Relaxed structures from a DFT study of EtSH adsorbed on hydroxylated wurtzite ZnO(10-10), with 3.0 terminal OH, 3.0 bridging OH and 3.0 H2O per nm²

They can include metastable forms and reference structures, such as a clean host or a free molecule. Learned potentials proposed many of the starting structures, and made any amorphous part.

A slab (C2H38O80SZn64), relaxed in r2SCAN+rVV10 with the first 88 atoms held:
185
Lattice="12.9027 0 0 0 10.3924 0 0 0 35" pbc="T T F"
H 1.854 4.167 5.003
H 8.318 4.17 5.008
H 1.847 9.373 5
H 8.319 9.37 5.009
H 6.069 4.037 5.57
H 12.515 4.037 5.569
H 6.075 9.238 5.571
H 12.517 9.236 5.568
O 1.286 4.003 5.761
O 5.088 4.026 5.765
O 7.744 4.007 5.762
O 11.533 4.026 5.764
O 1.282 9.206 5.76
O 5.092 9.226 5.764
O 7.747 9.205 5.763
O 11.533 9.224 5.76
H 4.942 3.122 6.176
H 11.389 3.121 6.174
H 4.946 8.321 6.171
H 11.388 8.32 6.169
H 1.544 2.453 6.562
H 7.999 2.456 6.565
H 1.546 7.647 6.561
H 8.002 7.651 6.565
O 4.84 1.925 7.349
O 11.291 1.925 7.347
Zn 1.596 5.087 7.326
Zn 8.048 5.091 7.327
O 4.841 7.121 7.347
O 11.292 7.121 7.347
Zn 1.595 10.286 7.326
Zn 8.048 10.287 7.33
Zn 4.858 0.016 7.388
Zn 11.307 0.016 7.384
O 1.598 1.899 7.387
O 8.049 1.902 7.389
Zn 4.857 5.213 7.388
Zn 11.308 5.212 7.388
O 1.599 7.095 7.386
O 8.051 7.097 7.39
Zn 3.285 2.573 8.286
Zn 6.37 2.577 8.334
Zn 9.738 2.574 8.288
Zn 12.822 2.575 8.333
O 3.223 4.545 8.29
O 9.675 4.546 8.292
Zn 3.287 7.769 8.285
Zn 6.372 7.772 8.333
Zn 9.739 7.77 8.288
Zn 12.823 7.772 8.332
O 3.223 9.742 8.289
O 9.676 9.742 8.292
O 0.008 4.541 8.365
O 6.46 4.542 8.366
O 0.007 9.737 8.365
O 6.46 9.737 8.367
O 3.217 1.942 10.145
O 9.669 1.943 10.146
O 3.217 7.139 10.144
O 9.669 7.139 10.147
O 0 1.941 10.18
O 6.451 1.942 10.181
Zn 0.002 5.164 10.217
Zn 3.221 5.161 10.169
Zn 6.453 5.164 10.218
Zn 9.673 5.161 10.171
O 0 7.138 10.18
O 6.451 7.138 10.181
Zn 0.001 10.359 10.217
Zn 3.221 10.357 10.169
Zn 6.452 10.36 10.218
Zn 9.673 10.357 10.171
Zn 1.617 2.58 11.08
Zn 4.825 2.575 11.082
Zn 8.068 2.58 11.08
Zn 11.278 2.576 11.082
O 1.624 4.546 11.136
O 4.824 4.545 11.131
O 8.075 4.546 11.136
O 11.277 4.545 11.132
Zn 1.617 7.777 11.079
Zn 4.826 7.771 11.081
Zn 8.068 7.777 11.08
Zn 11.279 7.772 11.082
O 1.623 9.742 11.136
O 4.824 9.74 11.131
O 8.075 9.743 11.136
O 11.276 9.74 11.132
O 1.595 1.963 12.952
O 4.84 1.958 12.955
O 8.05 1.963 12.952
O 11.295 1.959 12.957
Zn 1.607 5.189 12.99
Zn 4.842 5.183 12.983
Zn 8.063 5.189 12.989
Zn 11.295 5.185 12.984
O 1.596 7.158 12.952
O 4.84 7.155 12.955
O 8.05 7.157 12.951
O 11.297 7.157 12.958
Zn 1.608 10.387 12.989
Zn 4.836 10.378 12.985
Zn 8.056 10.387 12.988
Zn 11.295 10.378 12.985
Zn 3.215 2.582 13.877
Zn 6.446 2.578 13.913
Zn 9.669 2.583 13.873
Zn 12.901 2.58 13.92
O 0 4.559 13.933
O 3.223 4.555 13.898
O 6.456 4.555 13.922
O 9.677 4.555 13.907
Zn 0.001 7.776 13.922
Zn 3.216 7.779 13.877
Zn 6.447 7.776 13.91
Zn 9.668 7.777 13.873
O 9.671 9.75 13.897
O 0.004 9.754 13.931
O 3.219 9.752 13.906
O 6.451 9.753 13.925
Zn 9.743 0 15.738
O 3.208 1.954 15.72
O 9.658 1.966 15.724
Zn 3.305 5.194 15.744
O 9.66 7.145 15.72
O 3.208 7.159 15.724
O 6.441 1.962 15.789
O 12.898 1.97 15.799
Zn 6.385 5.184 15.779
Zn 9.757 5.18 15.753
Zn 12.842 5.183 15.792
O 6.445 7.156 15.784
O 12.898 7.157 15.801
Zn 3.295 10.383 15.756
Zn 6.375 10.382 15.784
Zn 12.842 10.39 15.789
Zn 4.808 2.628 16.7
Zn 11.265 2.615 16.713
O 1.626 4.512 16.682
O 4.837 4.537 16.724
O 8.073 4.512 16.694
Zn 8.067 7.703 16.745
Zn 4.815 7.825 16.7
Zn 11.262 7.835 16.684
O 1.615 9.711 16.707
O 4.831 9.733 16.734
O 8.068 9.709 16.684
O 11.279 9.738 16.712
Zn 1.627 2.509 16.773
Zn 8.063 2.504 16.758
O 11.29 4.536 16.76
Zn 1.62 7.705 16.777
H 1.715 5.091 17.494
H 8.112 5.068 17.517
H 1.66 10.266 17.532
H 8.112 10.262 17.509
H 4.722 0.546 17.922
H 11.158 0.503 17.881
H 4.761 5.734 17.907
H 11.138 5.774 17.908
O 1.928 1.43 18.333
O 8.353 1.415 18.322
O 11.007 1.403 18.305
O 4.573 1.451 18.325
O 1.988 6.589 18.296
O 4.618 6.636 18.321
O 8.361 6.628 18.324
O 10.988 6.673 18.321
H 10.026 1.418 18.497
H 3.586 1.463 18.514
H 3.633 6.638 18.515
H 9.998 6.686 18.499
H 12.52 4.284 18.662
H 7.772 1.575 19.07
H 1.373 1.672 19.084
H 1.391 6.567 19.051
H 7.776 6.795 19.068
H 10.079 4.006 19.381
S 0.166 4.11 19.883
C 10.334 3.81 20.427
H 10.478 2.737 20.541
H 11.433 5.653 20.714
C 11.578 4.579 20.829
H 9.485 4.124 21.041
H 11.845 4.381 21.869

A slab (C2H38O80SZn64), relaxed in r2SCAN+rVV10 with the first 88 atoms held:
185
Lattice="12.9027 0 0 0 10.3924 0 0 0 35" pbc="T T F"
H 1.854 4.167 5.003
H 8.318 4.17 5.008
H 1.847 9.373 5
H 8.319 9.37 5.009
H 6.069 4.037 5.57
H 12.515 4.037 5.569
H 6.075 9.238 5.571
H 12.517 9.236 5.568
O 1.286 4.003 5.761
O 5.088 4.026 5.765
O 7.744 4.007 5.762
O 11.533 4.026 5.764
O 1.282 9.206 5.76
O 5.092 9.226 5.764
O 7.747 9.205 5.763
O 11.533 9.224 5.76
H 4.942 3.122 6.176
H 11.389 3.121 6.174
H 4.946 8.321 6.171
H 11.388 8.32 6.169
H 1.544 2.453 6.562
H 7.999 2.456 6.565
H 1.546 7.647 6.561
H 8.002 7.651 6.565
O 4.84 1.925 7.349
O 11.291 1.925 7.347
Zn 1.596 5.087 7.326
Zn 8.048 5.091 7.327
O 4.841 7.121 7.347
O 11.292 7.121 7.347
Zn 1.595 10.286 7.326
Zn 8.048 10.287 7.33
Zn 4.858 0.016 7.388
Zn 11.307 0.016 7.384
O 1.598 1.899 7.387
O 8.049 1.902 7.389
Zn 4.857 5.213 7.388
Zn 11.308 5.212 7.388
O 1.599 7.095 7.386
O 8.051 7.097 7.39
Zn 3.285 2.573 8.286
Zn 6.37 2.577 8.334
Zn 9.738 2.574 8.288
Zn 12.822 2.575 8.333
O 3.223 4.545 8.29
O 9.675 4.546 8.292
Zn 3.287 7.769 8.285
Zn 6.372 7.772 8.333
Zn 9.739 7.77 8.288
Zn 12.823 7.772 8.332
O 3.223 9.742 8.289
O 9.676 9.742 8.292
O 0.008 4.541 8.365
O 6.46 4.542 8.366
O 0.007 9.737 8.365
O 6.46 9.737 8.367
O 3.217 1.942 10.145
O 9.669 1.943 10.146
O 3.217 7.139 10.144
O 9.669 7.139 10.147
O 0 1.941 10.18
O 6.451 1.942 10.181
Zn 0.002 5.164 10.217
Zn 3.221 5.161 10.169
Zn 6.453 5.164 10.218
Zn 9.673 5.161 10.171
O 0 7.138 10.18
O 6.451 7.138 10.181
Zn 0.001 10.359 10.217
Zn 3.221 10.357 10.169
Zn 6.452 10.36 10.218
Zn 9.673 10.357 10.171
Zn 1.617 2.58 11.08
Zn 4.825 2.575 11.082
Zn 8.068 2.58 11.08
Zn 11.278 2.576 11.082
O 1.624 4.546 11.136
O 4.824 4.545 11.131
O 8.075 4.546 11.136
O 11.277 4.545 11.132
Zn 1.617 7.777 11.079
Zn 4.826 7.771 11.081
Zn 8.068 7.777 11.08
Zn 11.279 7.772 11.082
O 1.623 9.742 11.136
O 4.824 9.74 11.131
O 8.075 9.743 11.136
O 11.276 9.74 11.132
O 1.598 1.963 12.951
O 4.846 1.961 12.958
O 8.047 1.963 12.952
O 11.293 1.958 12.953
Zn 1.608 5.19 12.989
Zn 4.843 5.184 12.984
Zn 8.058 5.191 12.989
Zn 11.291 5.184 12.985
O 1.597 7.158 12.951
O 4.845 7.156 12.956
O 8.05 7.159 12.952
O 11.293 7.156 12.957
Zn 1.606 10.387 12.987
Zn 4.845 10.38 12.983
Zn 8.061 10.386 12.99
Zn 11.289 10.378 12.986
Zn 3.218 2.585 13.871
Zn 6.452 2.58 13.922
Zn 9.668 2.584 13.874
Zn 12.898 2.58 13.912
O 0.003 4.558 13.926
O 3.223 4.557 13.903
O 6.453 4.559 13.932
O 9.671 4.557 13.902
Zn 3.217 7.778 13.871
Zn 6.452 7.778 13.916
Zn 9.668 7.78 13.879
Zn 12.9 7.776 13.915
O 0.002 9.753 13.924
O 3.222 9.751 13.895
O 6.455 9.756 13.932
O 9.671 9.752 13.908
O 3.207 1.962 15.721
O 9.663 1.961 15.716
Zn 3.302 5.19 15.748
O 3.213 7.155 15.72
O 9.658 7.152 15.725
Zn 3.294 10.389 15.735
Zn 6.394 -0.001 15.792
O 6.451 1.972 15.803
O 12.897 1.963 15.786
Zn 6.386 5.186 15.792
Zn 9.747 5.187 15.751
Zn 12.832 5.186 15.785
O 6.451 7.16 15.793
O 12.9 7.157 15.792
Zn 9.75 10.391 15.757
Zn 12.829 10.383 15.782
Zn 4.812 2.628 16.697
Zn 11.264 2.63 16.703
O 1.621 4.517 16.692
O 4.832 4.54 16.742
O 8.068 4.515 16.7
O 11.283 4.54 16.73
Zn 4.82 7.838 16.683
Zn 11.265 7.824 16.699
O 1.619 9.709 16.685
O 4.83 9.745 16.722
O 8.07 9.716 16.707
O 11.286 9.73 16.727
Zn 1.614 2.51 16.751
Zn 8.083 2.506 16.781
Zn 1.622 7.702 16.754
Zn 8.075 7.709 16.766
H 1.672 5.066 17.518
H 8.119 5.069 17.524
H 1.663 10.261 17.51
H 8.127 10.273 17.532
H 4.699 0.512 17.871
H 11.201 0.551 17.925
H 11.181 5.733 17.91
H 4.731 5.759 17.901
O 1.914 1.429 18.322
O 4.536 1.411 18.3
O 8.431 1.424 18.322
O 11.046 1.454 18.321
O 1.946 6.631 18.327
O 8.375 6.622 18.33
O 11.037 6.637 18.32
O 4.588 6.662 18.313
H 3.545 1.421 18.473
H 10.048 1.459 18.49
H 3.602 6.679 18.498
H 10.056 6.65 18.518
H 1.341 1.59 19.076
H 7.953 1.693 19.124
H 5.864 3.925 19.085
H 1.377 6.797 19.084
H 7.816 6.803 19.09
H 3.706 3.176 20.137
H 3.833 4.941 20.15
H 5.743 1.562 20.246
C 5.732 3.923 20.169
C 4.266 4.019 20.546
H 6.298 4.766 20.569
S 6.548 2.446 20.866
H 4.141 4.014 21.629

A slab (C2H38O80SZn64), relaxed in r2SCAN+rVV10 with the first 88 atoms held:
185
Lattice="12.9027 0 0 0 10.3924 0 0 0 35" pbc="T T F"
H 1.854 4.167 5.003
H 8.318 4.17 5.008
H 1.847 9.373 5
H 8.319 9.37 5.009
H 6.069 4.037 5.57
H 12.515 4.037 5.569
H 6.075 9.238 5.571
H 12.517 9.236 5.568
O 1.286 4.003 5.761
O 5.088 4.026 5.765
O 7.744 4.007 5.762
O 11.533 4.026 5.764
O 1.282 9.206 5.76
O 5.092 9.226 5.764
O 7.747 9.205 5.763
O 11.533 9.224 5.76
H 4.942 3.122 6.176
H 11.389 3.121 6.174
H 4.946 8.321 6.171
H 11.388 8.32 6.169
H 1.544 2.453 6.562
H 7.999 2.456 6.565
H 1.546 7.647 6.561
H 8.002 7.651 6.565
O 4.84 1.925 7.349
O 11.291 1.925 7.347
Zn 1.596 5.087 7.326
Zn 8.048 5.091 7.327
O 4.841 7.121 7.347
O 11.292 7.121 7.347
Zn 1.595 10.286 7.326
Zn 8.048 10.287 7.33
Zn 4.858 0.016 7.388
Zn 11.307 0.016 7.384
O 1.598 1.899 7.387
O 8.049 1.902 7.389
Zn 4.857 5.213 7.388
Zn 11.308 5.212 7.388
O 1.599 7.095 7.386
O 8.051 7.097 7.39
Zn 3.285 2.573 8.286
Zn 6.37 2.577 8.334
Zn 9.738 2.574 8.288
Zn 12.822 2.575 8.333
O 3.223 4.545 8.29
O 9.675 4.546 8.292
Zn 3.287 7.769 8.285
Zn 6.372 7.772 8.333
Zn 9.739 7.77 8.288
Zn 12.823 7.772 8.332
O 3.223 9.742 8.289
O 9.676 9.742 8.292
O 0.008 4.541 8.365
O 6.46 4.542 8.366
O 0.007 9.737 8.365
O 6.46 9.737 8.367
O 3.217 1.942 10.145
O 9.669 1.943 10.146
O 3.217 7.139 10.144
O 9.669 7.139 10.147
O 0 1.941 10.18
O 6.451 1.942 10.181
Zn 0.002 5.164 10.217
Zn 3.221 5.161 10.169
Zn 6.453 5.164 10.218
Zn 9.673 5.161 10.171
O 0 7.138 10.18
O 6.451 7.138 10.181
Zn 0.001 10.359 10.217
Zn 3.221 10.357 10.169
Zn 6.452 10.36 10.218
Zn 9.673 10.357 10.171
Zn 1.617 2.58 11.08
Zn 4.825 2.575 11.082
Zn 8.068 2.58 11.08
Zn 11.278 2.576 11.082
O 1.624 4.546 11.136
O 4.824 4.545 11.131
O 8.075 4.546 11.136
O 11.277 4.545 11.132
Zn 1.617 7.777 11.079
Zn 4.826 7.771 11.081
Zn 8.068 7.777 11.08
Zn 11.279 7.772 11.082
O 1.623 9.742 11.136
O 4.824 9.74 11.131
O 8.075 9.743 11.136
O 11.276 9.74 11.132
O 1.597 1.957 12.949
O 1.599 7.163 12.948
O 8.047 7.158 12.946
Zn 8.059 0.005 12.979
Zn 11.302 0.002 12.978
O 4.844 1.96 12.953
O 8.09 1.971 12.972
O 11.293 1.968 12.969
Zn 1.615 5.193 12.985
Zn 4.834 5.182 12.984
Zn 8.056 5.188 12.984
Zn 11.29 5.179 12.987
O 4.835 7.154 12.952
O 11.291 7.158 12.958
Zn 1.596 10.384 12.994
Zn 4.824 10.381 12.98
Zn 0.004 2.585 13.928
Zn 3.214 2.578 13.883
Zn 6.459 2.586 13.895
O 9.665 4.543 13.89
O 0.008 4.563 13.913
O 3.22 4.552 13.903
O 6.451 4.561 13.917
Zn 0.003 7.779 13.904
Zn 3.217 7.777 13.883
Zn 6.443 7.769 13.908
Zn 9.66 7.792 13.856
O 6.451 9.745 13.89
O 3.21 9.75 13.905
O 9.681 9.77 13.907
Zn 9.696 2.575 13.955
O 12.888 9.758 13.963
Zn 9.676 0.048 15.721
O 3.215 1.962 15.726
Zn 9.704 5.181 15.726
O 3.205 7.139 15.723
O 9.627 7.157 15.697
Zn 6.364 10.389 15.737
Zn 3.294 0.002 15.753
Zn 12.884 0.041 15.803
O 0.009 1.977 15.794
O 6.476 1.963 15.757
Zn 3.297 5.172 15.757
Zn 6.376 5.171 15.782
Zn 12.863 5.174 15.774
O 6.437 7.141 15.777
O 0.017 7.166 15.78
O 9.752 1.991 15.858
Zn 11.258 7.692 16.638
O 8.056 9.698 16.634
Zn 4.838 2.615 16.681
O 1.623 4.498 16.703
O 4.833 4.525 16.733
O 8.055 4.491 16.704
O 11.266 4.625 16.675
Zn 4.813 7.814 16.691
O 1.609 9.705 16.709
O 4.838 9.721 16.702
O 11.255 9.672 16.703
Zn 1.622 2.487 16.836
Zn 8.078 2.488 16.816
Zn 1.634 7.705 16.774
Zn 8.048 7.709 16.755
Zn 11.353 2.694 16.897
H 1.663 5.052 17.527
H 8.101 5.069 17.515
H 1.739 10.284 17.524
H 7.991 10.292 17.453
H 10.965 9.924 17.648
H 4.839 0.523 17.883
H 4.734 5.728 17.912
H 11.142 5.731 17.871
O 2.127 1.324 18.3
O 8.023 1.263 18.304
O 4.719 1.423 18.308
O 1.928 6.616 18.332
O 4.586 6.634 18.316
O 8.359 6.609 18.302
O 11.016 6.633 18.314
H 3.729 1.422 18.512
H 3.605 6.644 18.514
H 10.036 6.664 18.514
H 9.402 0.342 18.87
H 7.244 1.364 18.861
H 9.629 4.015 18.931
H 1.514 1.5 19.027
S 12.104 2.278 19.005
O 10.233 10.22 19.013
H 1.375 6.795 19.096
H 7.806 6.784 19.069
H 10.849 0.53 19.325
H 11.964 4.6 19.624
C 11.481 3.692 19.986
C 9.972 3.832 19.953
H 9.482 2.926 20.311
H 9.65 4.677 20.568
H 11.83 3.515 21.005
